Relaxed crystal structures

SrZn2As2 (P-3m1), relaxed in r2SCANh:
{"group": "P-3m1", "cell": {"a": 4.214, "c": 7.263}, "sites": [["Sr", "1a", 0, 0, 0], ["Zn", "2d", "1/3", "2/3", 0.3716], ["As", "2d", "1/3", "2/3", 0.7284]]}

ZnSiAs2 (I-42d), relaxed in r2SCANh:
{"group": "I-42d", "cell": {"a": 5.601, "c": 10.899}, "sites": [["Zn", "4a", 0, 0, 0], ["Si", "4b", 0, 0, 0.5], ["As", "8d", 0.2639, 0.25, 0.125]]}

LiZnAs (F-43m), relaxed in r2SCANh:
{"group": "F-43m", "cell": {"a": 5.905}, "sites": [["Zn", "4a", 0, 0, 0], ["Li", "4b", 0.5, 0.5, 0.5], ["As", "4c", 0.25, 0.25, 0.25]]}

LiZnAlAs2 (Fdd2), relaxed in r2SCANh:
{"group": "Fdd2", "cell": {"a": 8.221, "b": 8.195, "c": 11.512}, "sites": [["Zn", "8a", 0, 0, 0.996], ["Al", "8a", 0, 0, 0.4994], ["Li", "8a", 0, 0, 0.2415], ["As", "16b", 0.2544, 0.9977, 0.1227]]}

ZnSiAsP (I212121), relaxed in r2SCANh:
{"group": "I2_12_12_1", "cell": {"a": 5.467, "b": 5.505, "c": 10.678}, "sites": [["Zn", "4c", 0, 0.25, 0.1177], ["Si", "4c", 0, 0.25, 0.6214], ["As", "4a", 0.7389, 0, 0.25], ["P", "4b", 0.25, 0.9794, 0]]}

ZnSiP2 (I-42d), relaxed in r2SCANh:
{"group": "I-42d", "cell": {"a": 5.378, "c": 10.449}, "sites": [["Zn", "4a", 0, 0, 0], ["Si", "4b", 0, 0, 0.5], ["P", "8d", 0.2679, 0.25, 0.125]]}

ZnAlAsTe (Pmn21), relaxed in r2SCANh:
{"group": "Pmn2_1", "cell": {"a": 4.126, "b": 7.247, "c": 6.805}, "sites": [["Al", "2a", 0, 0.0655, 0.005], ["As", "2a", 0, 0.0736, 0.3684], ["Zn", "2a", 0, 0.3903, 0.484], ["Te", "2a", 0, 0.4105, 0.8718]]}

ZnAlAsTe (Pmn21), relaxed in r2SCANh:
{"group": "Pmn2_1", "cell": {"a": 4.131, "b": 8.367, "c": 5.887}, "sites": [["Al", "2a", 0, 0.1072, 0], ["As", "2a", 0, 0.8844, 0.73], ["Zn", "2a", 0, 0.6488, 0.9698], ["Te", "2a", 0, 0.3712, 0.7469]]}

Zn2Al3As3Te2 (Imm2), relaxed in r2SCANh:
{"group": "Imm2", "cell": {"a": 4.106, "b": 20.806, "c": 5.833}, "sites": [["Al", "2a", 0, 0, 0], ["As", "2b", 0, 0.5, 0.7423], ["Al", "4d", 0, 0.5912, 0.0121], ["As", "4d", 0, 0.0943, 0.7456], ["Zn", "4d", 0, 0.1897, 0.9816], ["Te", "4d", 0, 0.6977, 0.7612]]}

Mg3Zn2As2Te2 (P-4m2), relaxed in r2SCANh:
{"group": "P-4m2", "cell": {"a": 4.315, "c": 12.68}, "sites": [["Mg", "1a", 0, 0, 0], ["Zn", "1b", 0.5, 0.5, 0], ["As", "2g", 0, 0.5, 0.1164], ["Mg", "2f", 0.5, 0.5, 0.244], ["Te", "2g", 0, 0.5, 0.6208], ["Zn", "1d", 0, 0, 0.5]]}

Li3MgZn2As3 (Imm2), relaxed in r2SCANh:
{"group": "Imm2", "cell": {"a": 4.236, "b": 12.713, "c": 5.992}, "sites": [["Mg", "2a", 0, 0, 0], ["Zn", "4d", 0, 0.3328, -0.0029], ["As", "2b", 0, 0.5, 0.7587], ["As", "4d", 0, 0.1697, 0.7438], ["Li", "2a", 0, 0, 0.4993], ["Li", "4d", 0, 0.3293, 0.4954]]}

ZnAlAsTe (Cm), relaxed in r2SCANh:
{"group": "Cm", "cell": {"a": 18.109, "b": 4.138, "c": 8.365, "beta": 103.27}, "sites": [["Al", "2a", 0, 0, 0], ["Al", "2a", 0.6648, 0, 0.8612], ["Al", "2a", 0.3289, 0, 0.7053], ["Zn", "2a", -0.0149, 0, 0.5377], ["Zn", "2a", 0.6544, 0, 0.3287], ["Zn", "2a", 0.3242, 0, 0.1595], ["As", "2a", 0.5777, 0, 0.0476], ["As", "2a", 0.2409, 0, 0.8886], ["As", "2a", 0.9061, 0, 0.7352], ["Te", "2a", 0.5764, 0, 0.5616], ["Te", "2a", 0.2472, 0, 0.394], ["Te", "2a", 0.9156, 0, 0.2218]]}

Ba2ZnAs2 (Ibam), relaxed in r2SCANh:
{"group": "Ibam", "cell": {"a": 6.912, "b": 13.51, "c": 6.585}, "sites": [["Zn", "4a", 0, 0, 0.25], ["As", "8j", 0.2006, 0.1071, 0], ["Ba", "8j", 0.1974, 0.3613, 0]]}
